Relaxed structures from a DFT study of CH3OH adsorbed on Ir(111)

They can include metastable forms and reference structures, such as a clean host or a free molecule. Learned potentials proposed many of the starting structures, and made any amorphous part.

A slab (CH4Ir96O), relaxed in rev-vdW-DF2 with the first 64 atoms held:
102
Lattice="10.9144 0 0 -5.4572 9.4522 0 0 0 27.5" pbc="T T F"
Ir 1.364 0.788 6
Ir 4.093 0.788 6
Ir 6.822 0.788 6
Ir 9.55 0.788 6
Ir 0 3.151 6
Ir 2.729 3.151 6
Ir 5.457 3.151 6
Ir 8.186 3.151 6
Ir -1.364 5.514 6
Ir 1.364 5.514 6
Ir 4.093 5.514 6
Ir 6.822 5.514 6
Ir -2.729 7.877 6
Ir 0 7.877 6
Ir 2.729 7.877 6
Ir 5.457 7.877 6
Ir 0 0 8.228
Ir 2.729 0 8.228
Ir 5.457 0 8.228
Ir 8.186 0 8.228
Ir -1.364 2.363 8.228
Ir 1.364 2.363 8.228
Ir 4.093 2.363 8.228
Ir 6.822 2.363 8.228
Ir -2.729 4.726 8.228
Ir 0 4.726 8.228
Ir 2.729 4.726 8.228
Ir 5.457 4.726 8.228
Ir -4.093 7.089 8.228
Ir -1.364 7.089 8.228
Ir 1.364 7.089 8.228
Ir 4.093 7.089 8.228
Ir 0 1.575 10.456
Ir 2.729 1.575 10.456
Ir 5.457 1.575 10.456
Ir 8.186 1.575 10.456
Ir -1.364 3.938 10.456
Ir 1.364 3.938 10.456
Ir 4.093 3.938 10.456
Ir 6.822 3.938 10.456
Ir -2.729 6.301 10.456
Ir 0 6.301 10.456
Ir 2.729 6.301 10.456
Ir 5.457 6.301 10.456
Ir -4.093 8.665 10.456
Ir -1.364 8.665 10.456
Ir 1.364 8.665 10.456
Ir 4.093 8.665 10.456
Ir 1.364 0.788 12.684
Ir 4.093 0.788 12.684
Ir 6.822 0.788 12.684
Ir 9.55 0.788 12.684
Ir 0 3.151 12.684
Ir 2.729 3.151 12.684
Ir 5.457 3.151 12.684
Ir 8.186 3.151 12.684
Ir -1.364 5.514 12.684
Ir 1.364 5.514 12.684
Ir 4.093 5.514 12.684
Ir 6.822 5.514 12.684
Ir -2.729 7.877 12.684
Ir 0 7.877 12.684
Ir 2.729 7.877 12.684
Ir 5.457 7.877 12.684
Ir -1.357 2.361 14.901
Ir 1.369 2.365 14.92
Ir 4.093 2.361 14.902
Ir 6.825 2.359 14.902
Ir -2.724 4.723 14.9
Ir 0.013 4.719 14.924
Ir 2.725 4.718 14.922
Ir 5.461 4.724 14.897
Ir -4.089 7.087 14.901
Ir -1.36 7.086 14.9
Ir 1.368 7.085 14.9
Ir 4.098 7.085 14.898
Ir -5.451 9.448 14.895
Ir -2.725 9.449 14.896
Ir 0.005 9.451 14.902
Ir 2.732 9.45 14.902
Ir 0.001 1.554 17.081
Ir 2.752 1.551 17.084
Ir 5.469 1.568 17.086
Ir 8.199 1.568 17.084
Ir -1.37 3.928 17.08
Ir 1.377 3.939 17.137
Ir 4.125 3.929 17.079
Ir 6.834 3.932 17.083
Ir -2.718 6.295 17.083
Ir 0.006 6.313 17.082
Ir 2.746 6.312 17.079
Ir 5.469 6.294 17.083
Ir -4.08 8.656 17.083
Ir -1.353 8.658 17.083
Ir 1.377 8.659 17.084
Ir 4.107 8.658 17.084
O 1.287 3.8 19.381
H 1.261 2.825 19.486
H 3.329 3.94 19.899
H 2.339 5.432 20.037
C 2.351 4.348 20.202
H 2.134 4.115 21.253

A slab (CH4Ir96O), relaxed in rev-vdW-DF2 with the first 64 atoms held:
102
Lattice="10.9144 0 0 -5.4572 9.4522 0 0 0 27.5" pbc="T T F"
Ir 1.364 0.788 6
Ir 4.093 0.788 6
Ir 6.822 0.788 6
Ir 9.55 0.788 6
Ir 0 3.151 6
Ir 2.729 3.151 6
Ir 5.457 3.151 6
Ir 8.186 3.151 6
Ir -1.364 5.514 6
Ir 1.364 5.514 6
Ir 4.093 5.514 6
Ir 6.822 5.514 6
Ir -2.729 7.877 6
Ir 0 7.877 6
Ir 2.729 7.877 6
Ir 5.457 7.877 6
Ir 0 0 8.228
Ir 2.729 0 8.228
Ir 5.457 0 8.228
Ir 8.186 0 8.228
Ir -1.364 2.363 8.228
Ir 1.364 2.363 8.228
Ir 4.093 2.363 8.228
Ir 6.822 2.363 8.228
Ir -2.729 4.726 8.228
Ir 0 4.726 8.228
Ir 2.729 4.726 8.228
Ir 5.457 4.726 8.228
Ir -4.093 7.089 8.228
Ir -1.364 7.089 8.228
Ir 1.364 7.089 8.228
Ir 4.093 7.089 8.228
Ir 0 1.575 10.456
Ir 2.729 1.575 10.456
Ir 5.457 1.575 10.456
Ir 8.186 1.575 10.456
Ir -1.364 3.938 10.456
Ir 1.364 3.938 10.456
Ir 4.093 3.938 10.456
Ir 6.822 3.938 10.456
Ir -2.729 6.301 10.456
Ir 0 6.301 10.456
Ir 2.729 6.301 10.456
Ir 5.457 6.301 10.456
Ir -4.093 8.665 10.456
Ir -1.364 8.665 10.456
Ir 1.364 8.665 10.456
Ir 4.093 8.665 10.456
Ir 1.364 0.788 12.684
Ir 4.093 0.788 12.684
Ir 6.822 0.788 12.684
Ir 9.55 0.788 12.684
Ir 0 3.151 12.684
Ir 2.729 3.151 12.684
Ir 5.457 3.151 12.684
Ir 8.186 3.151 12.684
Ir -1.364 5.514 12.684
Ir 1.364 5.514 12.684
Ir 4.093 5.514 12.684
Ir 6.822 5.514 12.684
Ir -2.729 7.877 12.684
Ir 0 7.877 12.684
Ir 2.729 7.877 12.684
Ir 5.457 7.877 12.684
Ir -1.361 2.361 14.901
Ir 1.367 2.361 14.896
Ir 4.097 2.358 14.901
Ir 6.826 2.359 14.896
Ir -2.723 4.725 14.898
Ir 0.004 4.724 14.898
Ir 2.734 4.724 14.902
Ir 5.461 4.723 14.902
Ir -4.087 7.088 14.902
Ir -1.36 7.097 14.924
Ir 1.367 7.088 14.902
Ir 4.097 7.085 14.901
Ir -2.72 9.449 14.918
Ir -0.003 9.446 14.922
Ir -5.453 9.451 14.899
Ir 2.733 9.451 14.897
Ir 0.013 1.569 17.083
Ir 2.736 1.586 17.083
Ir 5.474 1.586 17.082
Ir 8.198 1.569 17.083
Ir -1.352 3.93 17.083
Ir 1.377 3.929 17.083
Ir 4.106 3.932 17.085
Ir 6.835 3.93 17.084
Ir -2.727 6.281 17.08
Ir 0.022 6.276 17.08
Ir 2.742 6.293 17.085
Ir 5.47 6.293 17.084
Ir -1.346 8.649 17.138
Ir -4.098 8.654 17.08
Ir 1.398 8.657 17.079
Ir 4.107 8.658 17.083
O -1.446 8.767 19.381
H 3.966 0.288 19.496
H 0.597 8.656 19.905
H -0.37 7.148 20.032
C -0.375 8.231 20.202
H -0.602 8.454 21.254
